Relaxed point defects in V8GaC4 (C2/m)

Each is one defect in a periodic cell, named by the atoms that it adds and removes. Nearby atoms may have rearranged, and its site needn't be the most stable one. Unless it was free, the lattice is the bulk crystal's, which may come from another functional.

Nb in place of one V atom (C20Ga5NbV39), relaxed in r2SCAN:
65
Lattice="-5.9116 0 7.3567 -6.8654 7.1544 -0.0112 -6.8654 -7.1544 -0.0112" pbc="T T T"
Ga -6.863 -4.299 -0.004
Ga -6.802 -1.504 0.017
Ga -13.727 0 -0.023
Ga -6.802 1.504 0.017
Ga -6.863 4.299 -0.004
V -11.376 -1.432 0.549
V -11.376 1.432 0.549
V -4.513 -2.86 0.565
V -4.505 0 0.559
V -4.513 2.86 0.565
C -10.147 -2.866 1.213
C -3.28 -1.429 1.224
C -10.158 0 1.244
C -3.28 1.429 1.224
C -10.147 2.866 1.213
V -8.895 -4.297 1.829
V -2.031 0 1.838
V -8.895 4.297 1.829
V -8.9 -1.447 1.851
V -8.9 1.447 1.851
V -13.406 -1.439 2.446
V -13.406 1.439 2.446
V -6.541 -2.871 2.484
V -6.548 0 2.451
V -6.541 2.871 2.484
V -10.976 -2.873 3.058
V -4.112 -1.433 3.067
V -10.961 0 3.067
V -4.112 1.433 3.067
V -10.976 2.873 3.058
C -7.602 -4.293 3.387
C -7.593 -1.433 3.386
C -14.457 0 3.362
C -7.593 1.433 3.386
C -7.602 4.293 3.387
C -12.038 -1.439 3.936
C -12.038 1.439 3.936
C -12.062 -4.292 3.96
C -5.184 0 3.956
C -12.062 4.292 3.96
V -15.552 -1.436 4.245
V -15.552 1.436 4.245
V -8.68 -2.859 4.276
V -8.666 0 4.279
V -8.68 2.859 4.276
V -13.064 0 4.82
V -13.121 -2.84 4.876
V -6.241 -1.425 4.874
V -6.241 1.425 4.874
V -13.121 2.84 4.876
V -10.763 -4.269 5.499
V -10.742 -1.426 5.496
V -17.615 0 5.487
V -10.742 1.426 5.496
V -10.763 4.269 5.499
C -9.508 -2.85 6.125
C -16.4 -1.469 6.095
C -9.496 0 6.124
C -16.4 1.469 6.095
C -9.508 2.85 6.125
V -15.148 -2.891 6.773
V -8.265 -1.426 6.788
Nb -15 0 6.757
V -8.265 1.426 6.788
V -15.148 2.891 6.773

Nb in place of one Ga atom (C20Ga4NbV40), relaxed in r2SCAN:
65
Lattice="-5.9116 0 7.3567 -6.8654 7.1544 -0.0112 -6.8654 -7.1544 -0.0112" pbc="T T T"
Ga -6.862 -4.319 -0.009
Ga -6.861 -1.447 -0.01
Nb -13.727 0.002 -0.021
Ga -6.861 1.452 -0.01
Ga -6.861 4.324 -0.008
V -4.517 -2.868 0.568
V -11.353 -1.442 0.558
V -4.52 0.002 0.564
V -11.354 1.446 0.558
V -4.517 2.873 0.568
C -10.124 -2.873 1.221
C -3.284 -1.424 1.213
C -10.125 0.002 1.215
C -3.284 1.428 1.213
C -10.125 2.878 1.221
V -8.88 -4.316 1.81
V -8.889 -1.436 1.833
V -8.889 1.44 1.833
V -8.88 4.32 1.81
V -2.041 0.002 1.851
V -6.529 -2.863 2.469
V -13.391 -1.434 2.481
V -6.539 0.002 2.456
V -13.39 1.438 2.482
V -6.529 2.868 2.469
V -10.966 -2.859 3.066
V -4.109 -1.433 3.067
V -10.957 0.003 3.06
V -4.109 1.437 3.067
V -10.966 2.863 3.065
C -7.596 -4.287 3.385
C -7.599 -1.426 3.372
C -14.459 0.002 3.377
C -7.599 1.431 3.371
C -7.596 4.291 3.385
C -12.04 -4.287 3.954
C -12.035 -1.426 3.963
C -5.176 0.002 3.96
C -12.035 1.43 3.965
C -12.04 4.291 3.953
V -8.669 -2.857 4.272
V -15.527 -1.433 4.27
V -8.677 0.003 4.276
V -15.527 1.437 4.271
V -8.669 2.862 4.271
V -13.106 -2.861 4.869
V -6.245 -1.433 4.855
V -13.095 0.001 4.88
V -6.245 1.436 4.855
V -13.106 2.867 4.869
V -10.755 -4.316 5.527
V -10.746 -1.435 5.504
V -17.593 0.002 5.487
V -10.746 1.44 5.504
V -10.755 4.32 5.527
C -9.51 -2.873 6.116
C -16.35 -1.424 6.124
C -9.509 0.002 6.121
C -16.35 1.428 6.124
C -9.51 2.878 6.116
V -15.118 -2.869 6.769
V -8.281 -1.442 6.778
V -15.114 0.002 6.772
V -8.281 1.446 6.778
V -15.118 2.873 6.769

Nb in place of one C atom (C19Ga5NbV40), relaxed in r2SCAN:
65
Lattice="-5.9116 0 7.3567 -6.8654 7.1544 -0.0112 -6.8654 -7.1544 -0.0112" pbc="T T T"
V -11.677 -2.138 0.488
V -11.675 2.142 0.489
V -4.467 -2.708 0.562
V -4.449 0.002 0.575
V -4.467 2.713 0.562
Nb -11.266 0.002 0.899
C -3.191 -1.374 1.25
C -3.191 1.379 1.249
C -10.041 -2.964 1.251
C -10.04 2.968 1.251
V -8.842 -4.353 1.841
V -8.896 -1.407 1.804
V -8.897 1.41 1.805
V -8.841 4.357 1.841
V -1.959 0.002 1.896
V -6.494 -2.926 2.417
V -6.496 0.002 2.436
V -6.494 2.93 2.417
V -13.332 -1.36 2.51
V -13.332 1.365 2.509
V -10.941 -2.834 3.045
V -10.941 2.838 3.045
V -4.067 -1.41 3.097
V -4.067 1.414 3.097
C -7.55 -1.444 3.31
V -10.837 0.002 3.305
C -7.55 1.448 3.309
C -7.562 -4.316 3.392
C -7.562 4.32 3.392
C -14.446 0.002 3.472
C -12.018 -4.279 3.918
C -12.018 4.283 3.918
C -12.01 -1.435 4.007
C -5.147 0.002 3.983
C -12.01 1.439 4.006
V -8.621 -2.837 4.263
V -15.531 -1.443 4.317
V -8.55 0.002 4.299
V -15.531 1.447 4.317
V -8.621 2.841 4.263
V -13.08 -2.854 4.842
V -13.08 2.859 4.841
V -6.223 -1.439 4.851
V -6.223 1.443 4.851
V -13.081 0.002 4.959
V -10.718 -4.244 5.477
V -10.718 4.248 5.478
V -10.71 -1.425 5.551
V -17.616 0.002 5.591
V -10.71 1.429 5.55
C -9.448 -2.854 6.111
C -9.45 0.002 6.116
C -9.448 2.858 6.111
C -16.393 -1.404 6.235
C -16.393 1.408 6.235
V -14.942 0.002 6.706
V -15.149 -2.82 6.788
V -8.233 -1.426 6.764
V -8.233 1.43 6.763
V -15.148 2.825 6.788
Ga -12.967 -4.135 7.217
Ga -12.967 4.139 7.217
Ga -12.738 -1.431 7.333
Ga -6.007 0.003 7.339
Ga -12.738 1.435 7.333
